Relaxed structures from a DFT study of H2O adsorbed on GaN(0001), with three Cl for every four top Ga atoms

They can include metastable forms and reference structures, such as a clean host or a free molecule. Learned potentials proposed many of the starting structures, and made any amorphous part.

A slab (Cl9Ga48H11N48O), relaxed in r2SCAN+rVV10 with the first 57 atoms held:
117
Lattice="11.0056 0 0 -5.5028 9.5311 0 0 0 29" pbc="T T F"
H 1.829 0.009 5
H -0.906 1.589 5
H 1.829 3.167 5
H 7.332 3.187 5
H 4.597 4.766 5
H 7.332 6.345 5
H 1.829 6.364 5
H -0.906 7.943 5
H 1.829 9.522 5
N 7.339 0.003 6.02
N 4.586 1.589 5.954
N 10.085 1.589 6.02
N 1.836 3.18 6.02
N 7.339 3.174 6.02
N -0.917 4.766 5.954
N 4.582 4.766 6.02
N -3.667 6.357 6.02
N 1.836 6.351 6.02
N -0.921 7.943 6.02
N 4.586 7.943 5.954
N -3.667 9.528 6.02
Ga 3.708 0.068 6.603
Ga 0.917 1.589 6.639
Ga 6.341 1.589 6.603
Ga 3.708 3.109 6.603
Ga -1.795 3.245 6.603
Ga 0.838 4.766 6.603
Ga 6.42 4.766 6.639
Ga -1.795 6.286 6.603
Ga 3.708 6.422 6.603
Ga 0.917 7.943 6.639
Ga 6.341 7.943 6.603
Ga 3.708 9.463 6.603
N 3.668 0 8.56
N 9.171 0 8.56
N 0.917 1.589 8.56
N 6.42 1.589 8.56
N -1.834 3.177 8.56
N 3.668 3.177 8.56
N 0.917 4.766 8.56
N 6.42 4.766 8.56
N -1.834 6.354 8.56
N 3.668 6.354 8.56
N -4.586 7.943 8.56
N 0.917 7.943 8.56
Ga 1.834 0 9.198
Ga 7.337 0 9.198
Ga -0.917 1.589 9.198
Ga 4.586 1.589 9.198
Ga 1.834 3.177 9.198
Ga 7.337 3.177 9.198
Ga -0.917 4.766 9.198
Ga 4.586 4.766 9.198
Ga -3.668 6.354 9.198
Ga 1.834 6.354 9.198
Ga -0.917 7.943 9.198
Ga 4.586 7.943 9.198
N 7.346 0.007 11.111
N -0.897 1.606 11.127
N 7.332 3.192 11.135
N -0.919 4.769 11.146
N 1.822 6.35 11.129
N -0.917 7.937 11.129
N 4.581 7.929 11.147
N 4.584 1.577 11.154
N 1.856 3.176 11.155
N 4.586 4.757 11.156
N -3.671 6.365 11.159
N -3.684 9.522 11.152
Ga 9.183 0.016 11.734
Ga 0.923 7.956 11.741
Ga 0.932 1.595 11.805
Ga 6.433 1.589 11.763
Ga 3.688 3.164 11.836
Ga 9.166 3.179 11.778
Ga 0.916 4.758 11.79
Ga 6.419 4.777 11.813
Ga 3.647 6.341 11.787
Ga -1.831 6.359 11.803
Ga 6.402 7.94 11.832
Ga -1.844 9.51 11.787
N 9.191 0.043 13.647
N 0.94 1.599 13.744
N 6.465 1.575 13.694
N 9.162 3.177 13.716
N 0.912 4.751 13.737
N 3.599 6.326 13.731
N 0.942 7.985 13.653
N -1.852 9.47 13.724
N 3.723 3.131 13.828
N 6.422 4.785 13.755
N -1.821 6.366 13.761
N 6.353 7.935 13.826
Ga -0.901 1.596 14.342
Ga -0.92 4.754 14.35
Ga 4.474 7.943 14.342
Ga 1.876 9.516 14.338
Ga 1.827 0.001 14.43
Ga 4.642 1.493 14.358
Ga 1.856 3.173 14.44
Ga 7.327 3.177 14.376
Ga 4.59 4.78 14.444
Ga -3.668 6.36 14.434
Ga 1.758 6.377 14.373
Ga -0.843 7.936 14.404
Cl 5.296 0.39 16.233
O -1.168 4.43 16.238
Cl 0.334 6.756 16.223
Cl 3.101 8.288 16.188
Cl 10.03 1.543 16.53
Cl 7.073 3.066 16.525
H -1.243 3.477 16.509
Cl 4.587 5.324 16.533
Cl 1.98 0.112 16.568
Cl 1.851 3.493 16.566
H -1.919 4.952 16.611
Cl -3.288 6.45 16.595

A slab (Cl9Ga48H11N48O), relaxed in r2SCAN+rVV10 with the first 57 atoms held:
117
Lattice="11.0056 0 0 -5.5028 9.5311 0 0 0 29" pbc="T T F"
H 1.829 0.009 5
H -0.906 1.589 5
H 1.829 3.167 5
H 7.332 3.187 5
H 4.597 4.766 5
H 7.332 6.345 5
H 1.829 6.364 5
H -0.906 7.943 5
H 1.829 9.522 5
N 7.339 0.003 6.02
N 4.586 1.589 5.954
N 10.085 1.589 6.02
N 1.836 3.18 6.02
N 7.339 3.174 6.02
N -0.917 4.766 5.954
N 4.582 4.766 6.02
N -3.667 6.357 6.02
N 1.836 6.351 6.02
N -0.921 7.943 6.02
N 4.586 7.943 5.954
N -3.667 9.528 6.02
Ga 3.708 0.068 6.603
Ga 0.917 1.589 6.639
Ga 6.341 1.589 6.603
Ga 3.708 3.109 6.603
Ga -1.795 3.245 6.603
Ga 0.838 4.766 6.603
Ga 6.42 4.766 6.639
Ga -1.795 6.286 6.603
Ga 3.708 6.422 6.603
Ga 0.917 7.943 6.639
Ga 6.341 7.943 6.603
Ga 3.708 9.463 6.603
N 3.668 0 8.56
N 9.171 0 8.56
N 0.917 1.589 8.56
N 6.42 1.589 8.56
N -1.834 3.177 8.56
N 3.668 3.177 8.56
N 0.917 4.766 8.56
N 6.42 4.766 8.56
N -1.834 6.354 8.56
N 3.668 6.354 8.56
N -4.586 7.943 8.56
N 0.917 7.943 8.56
Ga 1.834 0 9.198
Ga 7.337 0 9.198
Ga -0.917 1.589 9.198
Ga 4.586 1.589 9.198
Ga 1.834 3.177 9.198
Ga 7.337 3.177 9.198
Ga -0.917 4.766 9.198
Ga 4.586 4.766 9.198
Ga -3.668 6.354 9.198
Ga 1.834 6.354 9.198
Ga -0.917 7.943 9.198
Ga 4.586 7.943 9.198
N 7.332 0.004 11.116
N -0.904 1.585 11.138
N 4.576 1.578 11.143
N 7.349 3.202 11.125
N 4.591 4.738 11.142
N 1.833 6.356 11.132
N -0.916 7.929 11.131
N 4.581 7.941 11.148
N 1.828 0 11.156
N 1.839 3.184 11.161
N -0.91 4.765 11.152
N 7.322 6.373 11.152
Ga 6.428 1.608 11.729
Ga 9.159 0.007 11.768
Ga 0.926 1.595 11.821
Ga -1.825 3.168 11.783
Ga 3.671 3.157 11.83
Ga 0.925 4.777 11.811
Ga 6.421 4.777 11.8
Ga 3.672 6.331 11.757
Ga -1.845 6.35 11.788
Ga 0.918 7.949 11.76
Ga 6.403 7.957 11.832
Ga -1.833 9.508 11.79
N 6.447 1.632 13.637
N 9.119 0.018 13.705
N -1.817 3.159 13.726
N 6.425 4.781 13.737
N -1.861 6.34 13.73
N 3.669 6.298 13.679
N 0.92 7.966 13.688
N -1.822 9.464 13.733
N 0.929 1.604 13.762
N 3.687 3.115 13.812
N 0.933 4.811 13.783
N 6.354 7.973 13.825
Ga 7.277 0.031 14.344
Ga 4.638 1.505 14.343
Ga 7.343 3.191 14.34
Ga -0.922 4.758 14.328
Ga 4.476 7.936 14.331
Ga 1.845 0.02 14.45
Ga 10.095 1.566 14.395
Ga 4.597 4.741 14.416
Ga 1.86 6.423 14.366
Ga 7.312 6.366 14.434
Ga -0.895 7.885 14.391
Ga 1.836 3.184 14.473
Cl 5.66 0.588 16.201
O -1.116 4.413 16.203
Cl 2.995 7.768 16.163
Cl -0.161 7.073 16.391
Cl 2.332 0.255 16.536
Cl 10.059 1.159 16.517
Cl 7.354 3.135 16.536
H -1.98 3.986 16.478
Cl 1.706 3.53 16.59
Cl 4.593 4.898 16.552
Cl -3.542 6.524 16.577
H -0.971 5.227 16.725

A slab (Cl9Ga48H11N48O), relaxed in r2SCAN+rVV10 with the first 57 atoms held:
117
Lattice="11.0056 0 0 -5.5028 9.5311 0 0 0 29" pbc="T T F"
H 1.829 0.009 5
H -0.906 1.589 5
H 1.829 3.167 5
H 7.332 3.187 5
H 4.597 4.766 5
H 7.332 6.345 5
H 1.829 6.364 5
H -0.906 7.943 5
H 1.829 9.522 5
N 7.339 0.003 6.02
N 4.586 1.589 5.954
N 10.085 1.589 6.02
N 1.836 3.18 6.02
N 7.339 3.174 6.02
N -0.917 4.766 5.954
N 4.582 4.766 6.02
N -3.667 6.357 6.02
N 1.836 6.351 6.02
N -0.921 7.943 6.02
N 4.586 7.943 5.954
N -3.667 9.528 6.02
Ga 3.708 0.068 6.603
Ga 0.917 1.589 6.639
Ga 6.341 1.589 6.603
Ga 3.708 3.109 6.603
Ga -1.795 3.245 6.603
Ga 0.838 4.766 6.603
Ga 6.42 4.766 6.639
Ga -1.795 6.286 6.603
Ga 3.708 6.422 6.603
Ga 0.917 7.943 6.639
Ga 6.341 7.943 6.603
Ga 3.708 9.463 6.603
N 3.668 0 8.56
N 9.171 0 8.56
N 0.917 1.589 8.56
N 6.42 1.589 8.56
N -1.834 3.177 8.56
N 3.668 3.177 8.56
N 0.917 4.766 8.56
N 6.42 4.766 8.56
N -1.834 6.354 8.56
N 3.668 6.354 8.56
N -4.586 7.943 8.56
N 0.917 7.943 8.56
Ga 1.834 0 9.198
Ga 7.337 0 9.198
Ga -0.917 1.589 9.198
Ga 4.586 1.589 9.198
Ga 1.834 3.177 9.198
Ga 7.337 3.177 9.198
Ga -0.917 4.766 9.198
Ga 4.586 4.766 9.198
Ga -3.668 6.354 9.198
Ga 1.834 6.354 9.198
Ga -0.917 7.943 9.198
Ga 4.586 7.943 9.198
N 7.341 0.004 11.149
N 4.582 1.595 11.149
N 10.085 1.582 11.13
N 1.841 3.17 11.127
N 7.316 3.181 11.134
N -0.918 4.769 11.131
N 1.844 6.368 11.13
N -3.665 9.512 11.13
N 4.585 4.769 11.156
N 7.339 6.345 11.154
N -0.914 7.939 11.151
N 4.587 7.95 11.159
Ga 0.923 1.57 11.734
Ga 9.153 3.175 11.732
Ga 0.93 4.774 11.727
Ga 3.667 0.007 11.792
Ga 9.171 0.004 11.819
Ga 6.413 1.588 11.81
Ga 3.669 3.181 11.81
Ga 6.414 4.765 11.827
Ga -1.833 6.348 11.794
Ga 3.672 6.362 11.818
Ga 0.927 7.947 11.795
Ga 6.42 7.933 11.817
N 0.928 1.553 13.652
N 6.404 1.591 13.748
N 9.147 3.18 13.655
N 0.94 4.775 13.651
N 0.933 7.95 13.735
N -1.836 9.525 13.73
N 9.182 0.044 13.797
N 3.629 3.182 13.778
N 6.411 4.762 13.775
N -1.803 6.317 13.779
N 3.66 6.375 13.76
N -4.573 7.92 13.762
Ga -0.883 1.65 14.291
Ga 1.772 3.159 14.271
Ga -0.869 4.698 14.261
Ga -0.899 7.946 14.303
Ga 7.329 0.019 14.435
Ga 4.572 1.588 14.442
Ga 7.327 3.168 14.41
Ga 7.34 6.335 14.44
Ga 1.834 6.356 14.398
Ga -3.666 9.517 14.399
Ga 4.566 4.779 14.454
Ga 4.595 7.95 14.459
Cl 0.022 3.112 16.07
O -0.988 8.067 16.201
Cl 1.694 0.311 16.516
Cl 7.784 3.062 16.51
Cl 1.369 6.022 16.494
Cl 4.548 1.674 16.575
Cl 4.554 4.828 16.584
Cl -3.344 6.365 16.606
Cl 4.555 8.065 16.587
Cl 1.675 9.36 16.593
H -1.633 7.507 16.69
H -0.186 8.351 16.694
